Relaxed structures from a DFT study of interstitial H near the interface of amorphous HfO2 on amorphous InGaZnO4

They can include metastable forms and reference structures, such as a clean host or a free molecule. Learned potentials proposed many of the starting structures, and made any amorphous part.

A periodic cell (Ga20HHf40In20O160Zn20, charge -1), relaxed in r2SCAN:
261
Lattice="11 0 0 0 11 0 0 0 26.3517" pbc="T T T"
O 7.87 1.069 0.042
O 6.032 8.418 0.102
In 1.686 9.341 0.257
O 4.34 5.729 0.427
O 5.154 0.11 0.459
Ga 0.834 4.356 0.727
O 3.405 8.287 0.657
In 9.514 2.174 0.917
O 10.347 5.624 0.899
Zn 5.191 2.052 0.99
O 0.164 7.989 1.131
O 7.598 9.815 1.527
Zn 6.933 7.496 1.596
O 7.137 5.436 1.686
In 4.816 9.591 1.812
In 1.834 1.082 1.909
In 9.646 9.546 1.897
O 0.683 10.329 1.858
O 0.684 2.862 1.985
O 1.803 5.382 2.004
Zn 7.229 0.626 2.076
O 3.615 2.194 2.196
Ga 8.948 5.539 2.245
In 3.601 6.613 2.208
O 6.606 2.451 2.297
O 8.735 7.474 2.324
Ga 0.61 6.792 2.486
O 9.2 0.902 2.693
O 9.189 3.698 2.653
O 5.313 7.775 2.772
O 3.159 10.494 2.776
Zn 6.156 4.207 2.934
Zn 2.944 3.802 2.955
O 1.946 7.866 3.114
O 5.807 10.887 3.413
O 4.479 4.927 3.487
Ga 1.593 9.663 3.56
Zn 4.186 0.96 3.71
O 10.421 5.963 3.667
In 0.057 3.862 3.817
Zn 8.143 2.451 3.87
O 10.27 9.291 3.956
O 1.168 0.677 4.093
O 7.585 5.992 4.502
In 10.156 0.374 4.641
O 1.95 4.028 4.61
In 9.075 7.593 4.587
In 5.727 7.196 4.747
O 6.677 3.265 4.945
O 3.614 6.852 4.931
O 7.234 8.657 4.94
Ga 6.794 10.391 4.863
O 10.122 2.651 5.204
O 8.144 0.649 5.292
O 3.709 1.756 5.387
O 2.115 9.55 5.364
In 3.547 4.881 5.637
Ga 7.174 4.787 5.839
In 1.994 0.644 6.099
Zn 5.408 2.133 6.069
Ga 2.915 8.077 6.071
O 5.956 0.067 6.375
O 5.589 5.64 6.354
O 10.944 10.7 6.528
O 9.733 7.54 6.608
O 4.636 8.518 6.691
Zn 0.267 8.771 6.881
Ga 10.518 3.102 6.967
Ga 7.699 0.904 7.174
O 8.312 4.723 7.24
O 1.722 7.485 7.303
O 10.921 4.8 7.489
Ga 4.858 10.134 7.54
O 0.943 1.961 7.588
O 6.442 2.25 7.69
O 3.15 4.683 7.663
Zn 5.52 7.073 7.718
H 6.854 8.081 7.705
O 3.133 10.794 7.724
O 9.158 2.102 7.794
Ga 9.543 6.123 7.783
Zn 1.52 5.746 8.231
O 8.454 10.553 8.203
In 10.403 0.402 8.471
In 7.782 3.499 8.911
O 0.635 9.573 8.895
Zn 1.981 2.35 9.135
In 7.783 8.818 9.126
O 5.732 10.47 9.094
O 8.244 6.558 9.208
Ga 4.152 4.603 9.299
O 4.727 6.484 9.316
Ga 2.406 10.056 9.274
Zn 5.481 1.45 9.415
O 10.79 6.621 9.356
O 3.898 2.724 9.508
O 3.703 8.925 9.917
O 6.06 4.401 10.093
Ga 0.076 8.306 10.14
O 7.194 1.968 10.238
O 2.532 5.501 10.189
O 2.153 0.519 10.306
O 10.102 0.929 10.442
O 9.087 4.004 10.495
Ga 9.596 5.788 10.638
Ga 3.288 7.221 10.63
O 9.387 8.888 10.607
In 6.475 6.433 10.662
O 1.334 2.841 10.916
O 6.575 8.633 10.88
Ga 5.07 9.882 10.94
O 1.574 8.012 11.186
In 8.274 0.611 11.288
O 5.105 0.735 11.319
In 3.392 1.858 11.546
Zn 0.654 0.605 11.576
Ga 1.708 4.477 11.647
Zn 6.692 3.247 11.727
O 8.262 6.345 11.834
O 10.981 5.257 11.895
O 4.639 6.749 11.954
O 3.501 3.916 12.153
In 9.872 3.266 12.342
In 8.658 8.415 12.576
O 0.275 9.951 12.572
O 4.371 9.467 12.661
O 7.927 2.138 12.858
Ga 4.471 5.204 12.919
Ga 1.105 8.353 13.019
O 8.077 10.473 12.967
O 10.778 1.599 13.178
O 6.195 4.5 13.172
O 2.65 1.007 13.305
O 10.454 7.508 13.43
Zn 5.558 8.246 13.427
O 2.054 6.662 13.475
O 1.215 3.926 13.581
Zn 7.801 5.8 13.754
O 7.252 7.669 13.885
Zn 10.247 10.755 13.909
O 9.434 4.546 14.008
Hf 0.23 5.708 14.116
Zn 3.381 10.314 14.07
Hf 1.432 2.125 14.431
Hf 7.425 0.969 14.585
O 1.926 8.867 14.715
O 4.279 5.482 14.755
O 5.658 2.24 15.049
Hf 3.018 7.099 15.271
O 4.722 8.209 15.264
Hf 5.715 4.216 15.387
O 8.967 10.88 15.354
O 0.671 0.313 15.497
O 8.421 2.348 15.706
O 7.375 5.209 15.679
O 6.103 10.823 15.7
O 2.88 2.598 15.834
O 1.66 5.628 15.849
O 0.1 2.787 15.925
O 10.207 6.012 15.912
O 3.379 10.718 16.003
Hf 9.223 4.248 16.183
Hf 10.003 1.145 16.549
Hf 4.523 1.257 16.5
Hf 5.846 9.027 16.725
Hf 1.34 9.743 16.671
O 7.526 8.048 16.911
O 2.413 7.856 17.123
O 10.822 8.272 17.105
O 5.411 4.265 17.326
Hf 0.602 6.417 17.434
Hf 1.77 3.358 17.457
O 10.892 4.337 17.651
O 10.482 10.607 17.808
O 5.088 7.391 17.867
O 5.848 1.46 18.024
O 8.319 4.608 17.955
Hf 6.755 6.096 18.124
Hf 9.05 8.756 18.114
O 3.473 2.285 18.25
O 9.338 1.984 18.28
O 2.276 10.285 18.31
O 5.116 9.904 18.493
O 7.968 10.404 18.54
O 1.034 1.99 18.65
O 2.118 5.145 18.556
Hf 3.552 8.497 18.982
Hf 5.216 3.213 19.138
O 8.118 7.184 19.18
Hf 9.822 3.783 19.293
O 10.586 6.135 19.307
Hf 9.665 0.424 19.622
Hf 6.303 0.243 19.721
Hf 2.553 0.851 19.662
O 5.843 5.292 19.683
O 1.662 7.779 19.668
O 9.975 8.931 19.961
O 6.842 2.506 20.15
O 4.553 1.271 20.358
Hf 1.378 5.77 20.361
O 8.634 4.784 20.538
O 0.51 0.166 20.591
O 4.261 7.593 20.63
O 2.988 9.924 20.592
O 9.69 2.201 20.747
O 0.418 4.041 20.723
O 4.161 3.832 20.778
O 8.099 0.167 20.901
Hf 9.249 6.703 20.898
Hf 0.794 9.124 21.017
O 2.259 1.999 21.372
O 5.969 9.926 21.427
Hf 4.663 5.725 21.573
Hf 7.517 3.551 21.723
O 0.152 7.034 21.74
O 7.889 7.835 21.846
Hf 0.37 2.246 21.866
O 2.539 5.946 21.977
Hf 4.17 9.233 22.239
Hf 4.109 2.339 22.311
O 6.498 5.213 22.277
Hf 7.887 9.785 22.38
O 2.066 8.698 22.593
O 10.051 9.559 22.564
O 4.011 0.232 22.829
O 6.143 2.428 22.862
O 8.942 5.66 22.857
O 5.068 7.393 23.074
O 8.698 2.904 23.239
O 4.13 4.293 23.201
O 0.585 0.823 23.445
Hf 1.509 6.974 23.442
O 0.383 3.407 23.515
Hf 7.229 6.737 23.555
O 8.49 0.13 23.997
O 7.228 8.778 24.103
O 3.228 2.128 24.286
Hf 9.662 4.435 24.337
Hf 10.374 10.426 24.368
O 3.948 9.276 24.495
O 6.093 0.324 24.564
Hf 7.295 2.003 24.566
O 0.076 6.033 24.6
O 2.931 6.346 24.686
Hf 4.094 0.249 24.863
O 5.869 5.857 24.883
O 0.591 8.643 24.887
Hf 1.167 2.077 25
Hf 3.962 4.362 25.169
O 8.466 6.373 25.253
Hf 4.556 7.431 25.313
O 8.192 3.633 25.579
O 5.528 3.084 25.718
Hf 7.248 10.04 25.783
O 10.764 0.822 25.914
O 10.701 3.36 25.924
Hf 10.129 7.288 25.864
O 9.27 9.262 25.895
O 2.22 3.703 26.009
O 2.347 0.398 26.109
Zn 6.797 4.821 26.251

A periodic cell (Ga20HHf40In20O160Zn20, charge -1), relaxed in r2SCAN:
261
Lattice="11 0 0 0 11 0 0 0 26.3517" pbc="T T T"
O 7.879 1.065 0.04
O 6.032 8.415 0.103
In 1.691 9.335 0.25
O 4.343 5.739 0.434
O 5.128 0.109 0.457
Ga 0.834 4.359 0.706
O 3.413 8.303 0.687
In 9.547 2.151 0.91
O 10.326 5.607 0.871
Zn 5.202 2.039 1.017
O 0.169 7.989 1.138
O 7.623 9.793 1.501
Zn 6.941 7.557 1.633
O 7.15 5.469 1.693
In 4.79 9.624 1.854
In 9.68 9.602 1.884
O 0.75 10.315 1.887
Zn 7.275 0.633 2.033
In 1.883 1.058 1.95
O 0.719 2.851 1.974
O 1.797 5.41 1.956
O 3.638 2.176 2.233
Ga 8.96 5.547 2.236
In 3.606 6.616 2.22
O 6.638 2.485 2.298
O 8.756 7.496 2.319
Ga 0.621 6.802 2.501
O 9.284 0.823 2.606
O 9.181 3.679 2.656
O 5.299 7.788 2.805
Zn 2.893 3.805 2.89
Zn 6.155 4.243 2.911
O 3.18 10.492 2.954
O 1.954 7.862 3.153
O 5.849 10.947 3.283
O 4.458 4.902 3.434
O 10.405 5.962 3.64
Ga 1.565 9.643 3.634
Zn 4.238 0.994 3.821
In 0.031 3.863 3.785
Zn 8.061 2.472 3.855
O 10.292 9.337 3.965
O 1.164 0.644 4.171
O 1.902 4.088 4.543
O 7.597 6.062 4.545
In 9.046 7.662 4.532
In 10.111 0.414 4.66
In 5.683 7.23 4.795
Ga 6.764 10.466 4.816
O 7.201 8.72 4.915
O 6.683 3.359 4.98
O 3.572 6.735 4.983
O 8.054 0.818 5.144
O 10.173 2.648 5.213
O 3.667 2.075 5.391
O 1.943 9.425 5.503
In 3.627 4.669 5.556
O 5.418 0.095 5.904
Ga 7.221 4.858 5.878
Zn 5.481 2.125 6.044
In 2.01 0.72 6.107
Ga 2.885 7.952 6.125
O 5.587 5.598 6.341
O 9.855 7.567 6.494
O 10.78 10.818 6.633
O 4.675 8.419 6.665
Zn 0.311 8.889 6.812
Ga 10.616 3.075 6.944
H 7.724 10.238 6.928
Ga 7.899 0.8 7.251
O 8.339 4.865 7.348
Ga 4.807 10.138 7.322
O 0.063 4.789 7.394
O 1.75 7.466 7.473
O 1.015 1.977 7.636
O 3.233 4.489 7.606
Ga 9.741 6.109 7.569
O 6.542 2.058 7.656
Zn 5.524 6.983 7.72
O 3.087 10.75 7.678
O 9.234 2.141 7.803
Zn 1.716 5.628 8.113
O 7.22 7.261 8.618
In 10.525 0.535 8.688
O 5.757 10.368 8.836
In 7.751 3.45 8.885
O 0.583 9.589 8.894
O 8.468 10.99 9.04
Zn 2.112 2.344 9.141
Ga 4.221 4.545 9.241
O 4.496 6.476 9.248
In 7.569 9.168 9.193
Ga 2.391 10.007 9.242
O 10.3 6.646 9.306
Zn 5.53 1.302 9.366
O 4.011 2.66 9.515
O 6.098 4.531 9.896
O 3.635 8.911 10.008
O 2.43 5.38 10.121
Ga 10.933 8.295 10.07
O 2.158 0.485 10.253
O 7.076 2.06 10.324
O 9.05 3.967 10.479
In 6.355 6.589 10.515
Ga 3.167 7.13 10.53
O 9.314 8.93 10.618
O 10.205 1.23 10.673
Ga 9.666 5.663 10.756
O 1.46 2.759 10.952
O 6.494 8.757 11.026
O 1.421 7.862 11.073
Ga 4.909 9.767 11.131
O 5.075 0.58 11.226
In 8.282 0.592 11.179
In 3.468 1.83 11.532
O 8.2 6.384 11.595
Zn 0.786 0.615 11.672
Zn 6.75 3.307 11.742
Ga 1.779 4.404 11.659
O 0.031 5.143 11.881
O 4.578 6.748 11.864
O 3.601 3.902 12.103
In 9.898 3.086 12.269
In 8.609 8.406 12.532
O 0.359 9.934 12.57
O 4.267 9.375 12.822
O 7.958 2.103 12.855
Ga 4.508 5.235 12.873
O 8.176 10.492 12.943
Ga 1.085 8.291 12.963
O 6.223 4.517 13.123
O 2.68 0.989 13.28
O 10.84 1.572 13.307
O 10.426 7.434 13.334
O 2.048 6.667 13.438
Zn 5.553 8.203 13.517
O 1.322 3.92 13.58
Zn 7.84 5.725 13.644
O 7.256 7.565 13.818
O 9.458 4.502 13.918
Zn 10.235 10.716 13.858
Hf 0.245 5.658 14.083
Zn 3.29 10.303 14.16
Hf 1.498 2.124 14.457
Hf 7.484 0.958 14.576
O 4.295 5.506 14.701
O 1.878 8.829 14.745
O 5.71 2.243 15.046
Hf 3.004 7.105 15.268
O 4.736 8.178 15.338
Hf 5.701 4.218 15.383
O 9.021 10.861 15.357
O 0.75 0.308 15.546
O 7.393 5.149 15.598
O 8.492 2.327 15.689
O 6.144 10.814 15.698
O 2.959 2.612 15.845
O 1.676 5.619 15.828
O 0.176 2.793 15.932
O 10.223 5.981 15.862
O 3.423 10.706 16.058
Hf 9.213 4.241 16.154
Hf 10.067 1.138 16.538
Hf 4.571 1.254 16.507
Hf 1.315 9.709 16.708
Hf 5.849 9.048 16.771
O 7.519 8.038 16.914
O 2.41 7.827 17.139
O 10.804 8.237 17.11
O 5.428 4.284 17.325
Hf 0.6 6.387 17.419
Hf 1.79 3.346 17.462
O 10.894 4.33 17.643
O 10.486 10.583 17.807
O 8.319 4.617 17.922
O 5.099 7.406 17.923
O 5.876 1.469 18.035
Hf 9.045 8.745 18.122
Hf 6.74 6.103 18.154
O 9.36 1.97 18.265
O 3.492 2.279 18.263
O 2.264 10.255 18.338
O 5.11 9.921 18.523
O 7.959 10.389 18.544
O 1.05 1.967 18.634
O 2.115 5.139 18.551
Hf 3.547 8.494 19.008
Hf 5.226 3.214 19.151
O 8.114 7.184 19.194
Hf 9.817 3.775 19.278
O 10.586 6.133 19.3
Hf 9.669 0.417 19.617
Hf 6.312 0.244 19.743
Hf 2.565 0.84 19.667
O 5.835 5.291 19.699
O 1.666 7.775 19.691
O 9.977 8.93 19.961
O 6.85 2.513 20.165
O 4.567 1.271 20.369
Hf 1.375 5.767 20.362
O 8.621 4.778 20.511
O 0.51 0.164 20.592
O 2.997 9.926 20.61
O 9.693 2.197 20.737
O 0.413 4.034 20.708
O 4.259 7.59 20.657
O 4.162 3.826 20.786
O 8.11 0.162 20.905
Hf 9.252 6.685 20.9
Hf 0.787 9.124 21.031
O 2.263 1.992 21.37
O 5.981 9.919 21.438
Hf 4.655 5.718 21.591
Hf 7.535 3.557 21.74
O 0.148 7.018 21.744
Hf 0.373 2.241 21.863
O 7.905 7.821 21.856
O 2.533 5.93 21.981
Hf 4.115 2.33 22.32
O 6.493 5.207 22.282
Hf 4.173 9.228 22.256
Hf 7.895 9.775 22.381
O 2.068 8.687 22.598
O 10.069 9.548 22.557
O 4.027 0.227 22.835
O 8.931 5.614 22.841
O 6.15 2.431 22.87
O 5.073 7.386 23.09
O 8.712 2.879 23.245
O 4.131 4.286 23.212
O 0.595 0.817 23.442
Hf 1.513 6.964 23.449
O 0.393 3.4 23.513
Hf 7.225 6.727 23.558
O 8.498 0.116 23.991
O 7.227 8.769 24.099
O 3.232 2.114 24.289
Hf 9.668 4.425 24.338
Hf 10.381 10.416 24.363
O 3.941 9.27 24.505
O 6.1 0.318 24.573
Hf 7.298 1.998 24.571
O 0.074 6.026 24.599
O 2.934 6.347 24.695
Hf 4.1 0.244 24.876
O 5.87 5.846 24.891
O 0.601 8.63 24.888
Hf 1.181 2.062 25
Hf 3.976 4.362 25.18
O 8.47 6.377 25.235
Hf 4.562 7.429 25.332
O 8.19 3.638 25.572
O 5.529 3.078 25.738
Hf 7.255 10.021 25.779
O 10.78 0.795 25.91
O 10.708 3.339 25.919
Hf 10.13 7.284 25.868
O 9.283 9.255 25.877
O 2.227 3.701 26.003
O 2.358 0.396 26.127
Zn 6.812 4.83 26.263

A periodic cell (Ga20HHf40In20O160Zn20, charge -1), relaxed in r2SCAN:
261
Lattice="11 0 0 0 11 0 0 0 26.3517" pbc="T T T"
O 7.89 1.061 0.049
O 6.041 8.391 0.102
In 1.713 9.314 0.252
O 4.37 5.69 0.417
O 5.193 0.095 0.453
Ga 0.838 4.336 0.701
O 3.431 8.263 0.652
O 10.327 5.55 0.8
In 9.565 2.119 0.909
Zn 5.213 2.036 1.002
O 0.201 7.931 1.136
O 7.599 9.795 1.526
Zn 6.925 7.423 1.562
O 7.153 5.383 1.661
In 4.877 9.564 1.802
In 1.867 1.046 1.9
In 9.672 9.555 1.861
O 0.742 10.278 1.871
O 0.713 2.832 1.963
O 1.811 5.377 1.971
Zn 7.254 0.614 2.061
O 3.632 2.178 2.193
Ga 8.981 5.474 2.158
In 3.618 6.597 2.156
O 8.743 7.424 2.228
O 6.59 2.428 2.358
Ga 0.658 6.792 2.521
O 9.198 3.635 2.628
O 9.253 0.841 2.651
O 5.321 7.736 2.778
O 3.228 10.475 2.764
Zn 2.951 3.8 2.904
Zn 6.192 4.223 2.969
O 2.003 7.845 3.144
O 5.837 10.864 3.399
O 4.485 4.934 3.488
O 10.416 5.898 3.569
Ga 1.719 9.65 3.592
Zn 4.222 0.951 3.711
Zn 8.135 2.41 3.846
In 0.067 3.826 3.784
O 10.195 9.27 3.922
O 1.229 0.594 4.103
In 9.005 7.557 4.434
O 7.532 5.952 4.455
In 10.197 0.325 4.613
O 1.959 4.005 4.562
In 5.669 7.169 4.765
Ga 6.818 10.367 4.847
O 6.743 3.252 4.999
O 7.201 8.62 4.994
O 3.57 6.823 5.071
O 8.163 0.666 5.221
O 10.212 2.582 5.19
O 3.704 1.751 5.38
O 2.232 9.528 5.414
In 3.576 4.801 5.592
Ga 7.207 4.803 5.86
In 2.023 0.59 6.15
Zn 5.393 2.151 6.061
Ga 2.917 8.051 6.237
O 5.961 0.096 6.322
O 5.589 5.579 6.332
O 9.906 7.305 6.27
O 10.967 10.693 6.525
O 4.705 8.483 6.771
Ga 10.662 3.022 6.933
Zn 0.106 8.754 6.911
Ga 7.729 1.01 7.072
O 0.087 4.742 7.341
O 8.295 4.869 7.339
Ga 9.739 6.037 7.54
O 1.679 7.521 7.48
Ga 4.905 10.149 7.507
O 3.205 4.501 7.606
O 1.002 1.906 7.674
O 6.444 2.271 7.675
Zn 5.565 6.976 7.713
O 9.191 2.196 7.762
O 3.223 10.851 7.804
Zn 1.665 5.641 8.136
O 8.442 10.672 8.093
H 9.995 8.636 8.269
In 10.383 0.438 8.503
O 7.199 7.275 8.668
In 7.772 3.504 8.893
O 0.745 9.93 9.135
O 5.807 10.417 9.059
O 4.446 6.505 9.203
In 7.646 9.178 9.25
Zn 1.989 2.354 9.283
Ga 4.178 4.567 9.254
O 10.257 6.501 9.286
Zn 5.499 1.395 9.418
Ga 2.505 10.213 9.411
O 3.934 2.702 9.611
Ga 10.829 8.374 9.743
O 6.067 4.543 9.93
O 2.408 5.375 10.093
O 3.657 8.985 10.114
O 7.141 2.032 10.255
O 2.315 0.668 10.502
O 9.995 0.986 10.504
In 6.297 6.619 10.53
Ga 3.111 7.176 10.475
O 9.298 9.031 10.646
O 8.896 3.999 10.65
Ga 9.604 5.704 10.797
O 0.989 2.903 10.894
O 1.301 7.841 10.87
O 6.536 8.744 11.089
Ga 4.997 9.808 11.192
O 5.245 0.628 11.361
In 8.164 0.643 11.364
Zn 0.63 0.605 11.516
Ga 1.678 4.436 11.609
O 8.145 6.441 11.62
In 3.634 1.845 11.694
Zn 6.934 3.435 11.685
O 4.5 6.741 11.812
O 10.996 5.292 11.913
O 3.458 3.903 12.129
In 10.017 3.145 12.295
In 8.547 8.456 12.54
O 0.485 9.976 12.588
Ga 1.013 8.249 12.731
Ga 4.45 5.24 12.832
O 8.008 2.166 12.882
O 4.31 9.416 12.874
O 7.93 10.484 13.025
O 6.168 4.53 13.092
O 10.902 1.531 13.235
O 10.374 7.526 13.345
O 2.833 1.083 13.439
O 2 6.761 13.383
O 1.213 3.956 13.568
Zn 7.793 5.745 13.644
Zn 5.591 8.282 13.604
O 9.436 4.544 13.927
O 7.259 7.583 13.882
Zn 10.489 10.676 14.003
Hf 0.195 5.745 14.087
Zn 3.264 10.306 14.2
Hf 1.503 2.178 14.448
Hf 7.493 0.949 14.591
O 4.247 5.545 14.657
O 1.881 8.883 14.818
O 5.71 2.269 15.038
Hf 2.973 7.178 15.242
O 9.091 10.884 15.314
Hf 5.642 4.244 15.36
O 4.729 8.205 15.392
O 0.777 0.326 15.562
O 7.35 5.147 15.591
O 8.509 2.329 15.713
O 6.179 10.843 15.747
O 1.634 5.699 15.771
O 2.955 2.681 15.858
O 0.187 2.79 15.939
O 10.179 6.018 15.879
Hf 9.179 4.262 16.139
O 3.464 10.727 16.117
Hf 4.575 1.296 16.509
Hf 10.074 1.162 16.558
Hf 1.325 9.703 16.731
Hf 5.843 9.086 16.811
O 7.509 8.061 16.933
O 10.804 8.251 17.131
O 2.411 7.822 17.166
O 5.398 4.287 17.312
Hf 0.59 6.396 17.407
Hf 1.781 3.341 17.477
O 10.884 4.338 17.627
O 10.469 10.593 17.823
O 8.302 4.632 17.915
O 5.871 1.478 18.05
O 5.099 7.425 17.953
Hf 6.732 6.122 18.147
Hf 9.042 8.756 18.135
O 9.347 1.984 18.279
O 3.485 2.28 18.276
O 2.265 10.246 18.369
O 2.106 5.146 18.533
O 1.04 1.95 18.637
O 5.114 9.926 18.58
O 7.954 10.401 18.567
Hf 3.544 8.497 19.02
Hf 5.228 3.227 19.144
O 8.108 7.19 19.197
Hf 9.809 3.795 19.268
O 10.585 6.131 19.299
Hf 9.659 0.437 19.627
Hf 2.566 0.839 19.676
O 5.825 5.301 19.69
O 1.669 7.778 19.713
Hf 6.311 0.256 19.762
O 9.975 8.906 19.98
O 6.848 2.526 20.173
O 4.566 1.275 20.385
Hf 1.377 5.768 20.353
O 8.613 4.794 20.499
O 0.494 0.171 20.607
O 2.987 9.932 20.636
O 9.678 2.223 20.741
O 0.417 4.032 20.695
O 4.261 7.6 20.674
O 4.154 3.83 20.773
O 8.114 0.169 20.93
Hf 9.257 6.696 20.891
Hf 0.786 9.127 21.044
O 2.262 1.992 21.38
O 5.987 9.923 21.464
Hf 4.665 5.716 21.577
Hf 7.563 3.556 21.741
O 0.152 7.008 21.748
Hf 0.367 2.248 21.859
O 7.91 7.819 21.864
O 2.54 5.922 21.972
Hf 4.126 2.334 22.308
O 6.501 5.204 22.271
Hf 4.176 9.227 22.257
Hf 7.898 9.77 22.395
O 2.068 8.682 22.613
O 10.077 9.535 22.572
O 4.024 0.233 22.841
O 8.934 5.588 22.836
O 6.169 2.434 22.873
O 5.078 7.383 23.093
O 8.746 2.859 23.242
O 4.142 4.284 23.194
O 0.591 0.811 23.442
Hf 1.52 6.947 23.434
O 0.417 3.401 23.507
Hf 7.242 6.713 23.554
O 8.516 0.105 24.013
O 7.244 8.76 24.115
O 3.255 2.129 24.294
Hf 9.681 4.418 24.343
Hf 10.401 10.402 24.374
O 3.967 9.271 24.502
O 6.121 0.306 24.555
Hf 7.331 1.979 24.554
O 0.082 6.02 24.583
O 2.941 6.326 24.691
Hf 4.124 0.246 24.867
O 5.882 5.833 24.874
O 0.604 8.624 24.898
Hf 1.192 2.049 24.988
Hf 3.968 4.333 25.158
O 8.482 6.375 25.224
Hf 4.571 7.41 25.291
O 8.195 3.626 25.556
O 5.535 3.062 25.729
Hf 7.262 10.022 25.786
O 10.81 0.77 25.927
O 10.717 3.299 25.902
Hf 10.143 7.267 25.866
O 9.292 9.252 25.916
O 2.226 3.69 25.999
O 2.381 0.382 26.108
Zn 6.77 4.763 26.239
